Relaxed point defects in ScZrW3C5 (Pmn21)

Each is one defect in a periodic cell, named by the atoms that it adds and removes. Nearby atoms may have rearranged, and its site needn't be the most stable one. Unless it was free, the lattice is the bulk crystal's, which may come from another functional.

Cu in place of one Sc atom (C40CuSc7W24Zr8), relaxed in r2SCAN:
80
Lattice="0 -13.5526 0 -6.141 13.5526 5.3139 -6.141 13.5526 -5.3139" pbc="T T T"
Zr -6.138 10.879 -5.311
C -6.138 1.257 -3.601
W -6.138 5.39 -3.547
W -6.138 8.187 -3.541
C -6.138 12.293 -3.531
Sc -4.602 -2.686 -2.655
Zr -4.624 2.687 -2.704
Sc -7.673 10.867 -2.655
Zr -7.652 16.24 -2.703
C -3.068 -6.773 -1.774
C -3.068 -4.133 -1.775
W -3.079 -0.011 -1.778
C -6.138 4.125 -1.774
C -3.065 4.126 -1.758
C -9.207 6.779 -1.774
C -6.138 6.78 -1.772
C -9.208 9.42 -1.776
C -6.138 9.419 -1.775
W -9.197 13.541 -1.778
W -6.138 13.546 -1.762
C -9.211 17.679 -1.758
W -1.532 -8.174 -0.878
W -1.53 -5.377 -0.89
C -4.605 -1.264 -0.892
C -1.538 -1.264 -0.896
C -1.5 1.242 -0.855
C -4.597 1.267 -0.886
W -7.674 5.365 -0.882
W -4.601 5.365 -0.882
W -7.672 8.17 -0.891
W -4.604 8.17 -0.891
C -10.738 12.288 -0.896
C -7.67 12.289 -0.892
C -10.776 14.794 -0.855
C -7.679 14.82 -0.886
W -10.744 18.931 -0.878
W -10.745 21.728 -0.89
Zr -3.068 -2.68 0.003
Sc -6.138 2.683 0.001
Sc -3.031 2.682 0.002
Zr -9.208 10.872 0.003
Zr -6.138 10.873 0.001
Sc -9.245 16.235 0.002
Cu -12.279 16.302 0
C -1.51 -9.398 0.868
C -1.531 -6.77 0.884
C -1.533 -4.126 0.894
W -4.603 0.014 0.889
W -1.535 0.008 0.891
C -7.679 4.131 0.892
C -4.597 4.131 0.891
C -7.671 6.775 0.887
C -4.604 6.775 0.887
C -7.673 9.421 0.893
C -4.602 9.421 0.893
W -10.74 13.56 0.891
W -7.673 13.567 0.89
C -10.766 17.708 0.868
C -10.744 20.335 0.884
C -10.743 22.979 0.894
W -3.069 -5.369 1.776
C -3.066 -1.268 1.778
C -6.138 1.275 1.779
C -3.066 1.273 1.761
W -6.138 5.375 1.761
W -3.071 5.378 1.77
W -9.207 8.184 1.776
W -6.138 8.181 1.776
C -9.209 12.285 1.778
C -6.138 12.286 1.778
C -9.21 14.826 1.761
W -9.204 18.931 1.77
Sc -4.603 -2.686 2.659
Zr -4.622 2.675 2.714
Sc -7.672 10.866 2.659
Zr -7.654 16.228 2.713
C -6.138 6.78 3.543
C -6.138 9.422 3.539
W -6.138 13.539 3.534
C -6.138 4.15 3.588

Cu in place of one Zr atom (C40CuSc8W24Zr7), relaxed in r2SCAN:
80
Lattice="0 -13.5526 0 -6.141 13.5526 5.3139 -6.141 13.5526 -5.3139" pbc="T T T"
Cu -6.141 10.788 -5.308
W -6.141 5.379 -3.55
C -6.141 12.314 -3.595
C -6.141 1.266 -3.547
W -6.141 8.178 -3.54
Sc -4.636 -2.684 -2.705
Zr -4.605 2.683 -2.656
Sc -7.646 10.869 -2.705
Zr -7.677 16.236 -2.656
C -3.064 -4.128 -1.774
W -3.079 -0.006 -1.781
C -6.141 4.133 -1.764
C -3.071 4.134 -1.764
C -9.21 6.776 -1.772
C -6.141 6.777 -1.771
C -3.072 6.776 -1.772
C -9.218 9.424 -1.774
C -6.141 9.427 -1.785
W -9.203 13.547 -1.781
W -6.141 13.535 -1.764
C -9.211 17.687 -1.764
W -1.533 -8.181 -0.88
W -1.53 -5.381 -0.883
C -4.596 -1.273 -0.898
C -1.487 -1.245 -0.865
C -4.608 1.26 -0.88
C -1.541 1.261 -0.886
W -7.675 5.376 -0.883
W -4.606 5.376 -0.883
W -7.68 8.181 -0.891
W -4.602 8.181 -0.891
C -10.795 12.308 -0.865
C -7.686 12.28 -0.898
C -10.741 14.814 -0.886
C -7.674 14.813 -0.88
W -10.749 18.924 -0.88
W -10.752 21.724 -0.883
Sc 0 -10.875 0
Zr -2.995 -2.673 -0.001
Sc -6.141 2.685 -0.001
Sc -3.071 2.684 0
Zr -9.287 10.879 -0.001
Zr -6.141 10.875 0
Sc -9.211 16.237 0
C -1.538 -9.421 0.882
C -1.533 -6.782 0.886
C -1.506 -4.154 0.874
W -4.604 0.005 0.885
W -1.534 0.006 0.888
C -7.675 4.137 0.881
C -4.607 4.137 0.881
C -7.676 6.779 0.889
C -4.606 6.779 0.889
C -7.683 9.427 0.897
C -4.599 9.427 0.897
W -10.748 13.559 0.888
W -7.678 13.558 0.885
C -10.744 17.684 0.882
C -10.749 20.323 0.886
C -10.776 22.951 0.874
W -3.072 -5.362 1.779
C -3.066 -1.268 1.775
C -6.141 1.271 1.76
C -3.069 1.272 1.761
W -6.141 5.385 1.768
W -3.072 5.383 1.768
W -9.21 8.19 1.779
W -6.141 8.198 1.773
C -9.216 12.285 1.775
C -6.141 12.281 1.79
C -9.213 14.825 1.761
W -9.21 18.935 1.768
Sc -4.635 -2.679 2.706
Zr -4.607 2.684 2.658
Sc -7.647 10.874 2.706
Zr -7.675 16.236 2.658
C -6.141 4.132 3.549
C -6.141 6.774 3.546
W -6.141 13.542 3.533
C -6.141 9.392 3.573

Cu in place of one W atom (C40CuSc8W23Zr8), relaxed in r2SCAN:
80
Lattice="0 -13.5526 0 -6.141 13.5526 5.3139 -6.141 13.5526 -5.3139" pbc="T T T"
Sc -6.138 2.706 -5.309
W -6.138 5.513 -3.55
C -6.138 1.273 -3.548
Cu -6.138 8.376 -3.518
C -6.138 12.269 -3.53
Sc -4.603 -2.71 -2.655
Zr -4.603 2.707 -2.658
Sc -7.673 10.843 -2.655
Zr -7.673 16.259 -2.658
C -3.069 -4.141 -1.779
W -3.068 -0.008 -1.772
C -3.067 4.119 -1.763
C -6.138 4.156 -1.777
C -9.19 6.791 -1.786
C -3.086 6.791 -1.785
C -9.207 9.412 -1.778
W -9.208 13.544 -1.772
W -6.138 13.544 -1.775
C -9.209 17.672 -1.763
C -6.138 6.698 -1.659
C -6.138 9.394 -1.706
W -1.545 -8.183 -0.895
W -1.561 -5.371 -0.888
C -4.604 -1.266 -0.897
C -1.527 -1.269 -0.89
C -4.602 1.265 -0.882
C -1.53 1.263 -0.872
W -7.664 5.37 -0.875
W -4.612 5.37 -0.876
W -7.654 8.168 -0.867
W -4.622 8.168 -0.867
C -10.748 12.283 -0.89
C -7.672 12.287 -0.897
C -10.746 14.816 -0.872
C -7.674 14.818 -0.881
W -10.731 18.922 -0.895
W -10.715 21.734 -0.889
Zr -3.077 -2.633 0.001
Sc -6.138 2.686 0
Sc -3.065 2.69 0.001
Zr -9.198 10.919 0.001
Zr -6.138 10.895 0.024
Sc -9.211 16.243 0.001
C -1.644 -6.854 0.815
C -10.632 20.251 0.815
C -1.524 -9.393 0.882
C -1.581 -4.158 0.864
W -4.6 0.01 0.889
W -1.528 0.004 0.894
C -7.671 4.121 0.882
C -4.605 4.121 0.882
C -7.657 6.76 0.89
C -4.619 6.76 0.889
C -7.678 9.425 0.894
C -4.597 9.425 0.894
W -10.748 13.556 0.894
W -7.676 13.562 0.889
C -10.752 17.713 0.882
C -10.695 22.947 0.864
W -3.077 -5.366 1.748
W -9.199 8.186 1.748
C -3.062 -1.271 1.786
C -6.138 1.262 1.764
C -3.062 1.267 1.765
W -6.138 5.373 1.783
W -3.08 5.381 1.76
W -6.138 8.171 1.772
C -9.213 12.282 1.786
C -6.138 12.286 1.78
C -9.214 14.82 1.765
W -9.196 18.933 1.76
Sc -4.6 -2.679 2.662
Zr -4.602 2.685 2.66
Sc -7.676 10.874 2.662
Zr -7.673 16.238 2.66
C -6.138 6.8 3.539
W -6.138 13.54 3.55
C -6.138 4.117 3.556
C -6.138 9.416 3.555
Zr -6.138 10.851 5.309

Cu in place of one C atom (C39CuSc8W24Zr8), relaxed in r2SCAN:
80
Lattice="0 -13.5526 0 -6.141 13.5526 5.3139 -6.141 13.5526 -5.3139" pbc="T T T"
Sc -6.138 2.706 -5.308
C -6.138 1.16 -3.543
W -6.138 5.383 -3.542
W -6.138 8.171 -3.536
Cu -6.137 12.29 -3.475
Zr -4.611 2.701 -2.659
Zr -7.664 16.254 -2.659
Sc -4.503 -2.842 -2.602
Sc -7.773 10.711 -2.602
C -3.047 -4.152 -1.766
W -3.105 -0.018 -1.792
C -6.138 4.136 -1.762
C -3.077 4.133 -1.77
C -9.207 6.774 -1.77
C -6.138 6.776 -1.771
C -3.069 6.774 -1.77
C -9.228 9.401 -1.766
C -6.138 9.415 -1.77
W -9.171 13.535 -1.793
C -9.199 17.686 -1.771
W -6.139 0.123 -1.57
W -1.531 -8.186 -0.879
W -1.532 -5.397 -0.886
C -4.608 -1.271 -0.894
C -1.54 -1.275 -0.906
C -1.562 1.302 -0.894
W -7.672 5.375 -0.883
W -4.603 5.375 -0.883
W -7.673 8.166 -0.884
W -4.603 8.165 -0.884
C -10.736 12.278 -0.906
C -7.668 12.282 -0.893
C -10.714 14.855 -0.894
W -10.744 18.92 -0.879
W -10.743 21.708 -0.886
C -4.604 1.328 -0.85
C -7.672 14.881 -0.85
Zr -3.046 -2.68 0.019
Sc -6.138 2.744 0.02
Sc -3.072 2.74 0.001
Zr -9.23 10.872 0.019
Zr -6.138 10.872 -0.019
Sc -9.204 16.294 0.001
W -1.651 0.1 0.785
W -10.624 13.654 0.784
C -1.528 -9.419 0.881
C -1.532 -6.779 0.889
C -1.538 -4.148 0.89
W -4.605 0.012 0.901
C -7.672 4.143 0.884
C -4.603 4.143 0.884
C -7.671 6.777 0.887
C -4.605 6.777 0.887
C -7.67 9.428 0.888
C -4.606 9.428 0.888
W -7.671 13.565 0.901
C -10.748 17.686 0.882
C -10.744 20.326 0.889
C -10.738 22.958 0.89
W -3.076 -5.382 1.771
C -3.056 -1.268 1.774
C -6.138 1.272 1.787
C -3.079 1.309 1.755
W -6.138 5.383 1.774
W -3.064 5.38 1.771
W -9.199 8.171 1.771
W -6.138 8.18 1.762
C -9.22 12.285 1.774
C -6.138 12.291 1.786
C -9.197 14.862 1.755
W -9.211 18.933 1.771
Sc -4.608 -2.682 2.628
Sc -7.668 10.871 2.628
Zr -4.604 2.707 2.653
Zr -7.672 16.26 2.654
C -6.138 6.771 3.548
C -6.138 9.402 3.511
C -6.138 4.13 3.558
W -6.138 13.529 3.561
Zr -6.138 10.721 5.199
